Relaxed structures: Pm-3m HoTl(110) on Ima2 Ca2Al2O5(010)

4 cells of HoTl(110) on 1 of Ca2Al2O5(010), with [1-10] along [001]; the film is strained by −1.2% and −3.7% in the plane and +3.0% along its normal. The learned potential PET-MAD placed the film on the substrate, for up to three pairs of terminations. DFT then relaxed up to 6 Å on each side of the interface, with the rest of the substrate held and the rest of the film rigid, and the same atoms of each slab alone.

The interface (28 Al, 28 Ca, 20 Ho, 70 O and 20 Tl atoms), relaxed in r2SCAN+rVV10:
166
Lattice="5.2142 0 0 0 14.3772 0 0 0 44.8" pbc="T T F"
O 1.18 7.242 6.83
O 1.181 14.325 6.832
O 0.648 10.782 7.177
O 2.862 2.013 7.576
O 2.862 5.177 7.568
Al 2.284 10.78 7.606
Ca 5.212 1.569 7.704
Ca 5.211 5.621 7.692
Ca 5.213 8.822 7.917
Ca 5.213 12.743 7.916
Al 2.467 0.213 7.996
Al 2.467 6.979 7.995
O 2.881 9.244 8.101
O 2.881 12.314 8.104
Al 2.478 3.597 8.229
O 0.705 3.598 8.578
O 3.99 0.144 9.096
O 3.99 7.039 9.098
O 1.393 0.234 9.404
O 1.393 6.954 9.404
O 3.278 3.597 9.822
Al 5.033 3.596 10.156
O 0.16 9.209 10.266
O 0.159 12.358 10.266
Ca 2.641 8.728 10.415
Ca 2.642 12.837 10.414
Al 0.059 7.196 10.591
Al 0.059 14.366 10.592
Ca 2.648 1.59 10.756
Ca 2.646 5.601 10.757
O 0.1 2.046 10.902
O 0.103 5.143 10.906
Al 5.027 10.783 10.962
O 3.263 10.783 11.307
O 3.935 7.336 11.877
O 3.934 14.229 11.876
O 1.328 7.34 11.992
O 1.328 14.226 11.992
O 0.645 10.783 12.547
Al 2.401 10.783 12.878
O 2.733 2.027 12.984
O 2.733 5.162 12.984
Ca 0.016 1.544 13.151
Ca 0.016 5.645 13.151
Al 2.657 0 13.28
Al 2.657 7.189 13.28
Ca 0.016 8.732 13.408
Ca 0.016 12.834 13.408
O 2.733 9.216 13.575
O 2.733 12.35 13.575
Al 2.401 3.594 13.681
O 0.645 3.594 14.012
O 1.347 0.146 14.614
O 3.955 0.146 14.64
O 1.347 7.043 14.614
O 3.955 7.043 14.64
O 3.252 3.594 15.242
Al 5.008 3.594 15.574
O 0.126 9.216 15.68
O 0.126 12.35 15.68
Ca 2.623 8.732 15.847
Ca 2.623 12.834 15.847
Al 0.05 0 15.975
Al 0.05 7.189 15.975
Ca 2.623 1.544 16.103
Ca 2.623 5.645 16.103
O 0.126 2.027 16.27
O 0.126 5.162 16.27
Al 5.008 10.783 16.376
O 3.252 10.783 16.708
O 1.347 7.335 17.336
O 3.955 7.335 17.31
O 1.347 14.231 17.336
O 3.955 14.231 17.31
O 0.645 10.783 17.938
Al 2.401 10.783 18.269
O 2.733 2.027 18.375
O 2.733 5.162 18.375
Ca 0.016 1.544 18.542
Ca 0.016 5.645 18.542
Al 2.657 0 18.671
Al 2.657 7.189 18.671
Ca 0.016 8.732 18.799
Ca 0.016 12.834 18.799
O 2.733 9.216 18.966
O 2.733 12.35 18.966
Al 2.401 3.594 19.072
O 0.645 3.594 19.403
O 1.344 0.144 19.98
O 3.919 0.055 20.025
O 1.344 7.045 19.98
O 3.919 7.134 20.025
O 3.296 3.594 20.621
O 0.169 9.226 21.039
O 0.169 12.339 21.039
Al 5.122 3.594 21.102
Ca 2.621 8.774 21.19
Ca 2.621 12.792 21.19
Al 0.042 7.192 21.313
Al 0.042 14.374 21.313
Ca 2.653 1.59 21.429
Ca 2.653 5.599 21.429
O 5.103 1.853 21.499
O 5.102 5.335 21.499
Al 5.067 10.783 21.748
O 3.337 10.783 22.17
O 1.369 7.313 22.658
O 1.369 14.253 22.658
O 4.034 7.431 22.758
O 4.034 14.134 22.758
O 1.109 3.594 22.883
O 0.764 10.783 23.268
Al 2.484 10.783 23.737
Ca 0.067 1.679 23.802
Ca 0.067 5.51 23.802
O 2.92 1.873 23.94
O 2.92 5.316 23.94
Al 2.661 7.252 23.886
Al 2.661 14.314 23.886
Al 2.358 3.594 24.168
Ca 0.07 8.777 24.194
Ca 0.07 12.789 24.194
O 2.783 9.156 24.358
O 2.783 12.41 24.358
O 1.639 0.054 25.353
O 1.639 7.134 25.353
Ho 2.448 1.757 26.513
Ho 2.448 5.431 26.513
Tl 5.049 3.594 26.629
Ho 2.455 8.904 26.615
Ho 2.455 12.662 26.616
Tl 5.1 10.783 26.851
Tl 4.847 0.04 27.075
Tl 4.846 7.148 27.074
Tl 2.715 3.595 29.332
Tl 2.684 0.068 29.49
Ho 0.092 1.871 29.491
Ho 0.092 5.318 29.491
Tl 2.684 7.121 29.49
Tl 2.689 10.783 29.458
Ho 0.077 8.97 29.553
Ho 0.077 12.596 29.553
Tl 0.023 0.001 32.206
Ho 2.63 1.798 32.206
Tl 0.023 3.595 32.206
Ho 2.63 5.393 32.206
Tl 0.023 7.19 32.206
Ho 2.63 8.987 32.206
Tl 0.023 10.784 32.206
Ho 2.63 12.581 32.206
Ho 0.023 1.797 34.942
Ho 0.023 5.391 34.942
Ho 0.023 8.985 34.942
Ho 0.023 12.579 34.942
Tl 2.633 0 34.973
Tl 2.633 3.594 34.973
Tl 2.633 7.188 34.973
Tl 2.633 10.783 34.973
Ho 2.624 1.779 37.727
Ho 2.624 5.373 37.727
Ho 2.624 8.967 37.727
Ho 2.624 12.562 37.727
Tl 0.015 3.577 37.842
Tl 0.015 7.171 37.842
Tl 0.015 10.766 37.842
Tl 0.015 14.36 37.842

The strained slab of Pm-3m HoTl(110) alone (20 Ho and 20 Tl atoms), relaxed in r2SCAN+rVV10:
40
Lattice="5.2142 0 0 0 14.3772 0 0 0 25.6" pbc="T T F"
Tl 5.049 0.01 7.267
Ho 2.479 1.808 7.348
Tl 5.049 3.605 7.265
Ho 2.48 5.402 7.349
Tl 5.049 7.199 7.268
Ho 2.479 8.997 7.349
Tl 5.049 10.794 7.265
Ho 2.48 12.591 7.349
Tl 2.714 0.013 10.05
Tl 2.714 3.607 10.049
Tl 2.714 7.201 10.049
Tl 2.714 10.796 10.049
Ho 0.109 1.81 10.083
Ho 0.109 5.404 10.084
Ho 0.109 8.999 10.083
Ho 0.109 12.593 10.083
Tl 0.235 0.017 12.778
Ho 2.842 1.814 12.778
Tl 0.235 3.611 12.778
Ho 2.842 5.409 12.778
Tl 0.235 7.206 12.778
Ho 2.842 9.003 12.778
Tl 0.235 10.8 12.778
Ho 2.842 12.597 12.778
Tl 2.846 0.016 15.544
Ho 0.236 1.813 15.513
Tl 2.846 3.61 15.544
Ho 0.236 5.407 15.513
Tl 2.846 7.204 15.544
Ho 0.236 9.001 15.513
Tl 2.846 10.799 15.544
Ho 0.236 12.595 15.513
Ho 2.837 1.795 18.298
Ho 2.837 5.389 18.298
Ho 2.837 8.983 18.298
Ho 2.837 12.578 18.298
Tl 0.228 -0.001 18.413
Tl 0.228 3.593 18.413
Tl 0.228 7.187 18.413
Tl 0.228 10.782 18.413
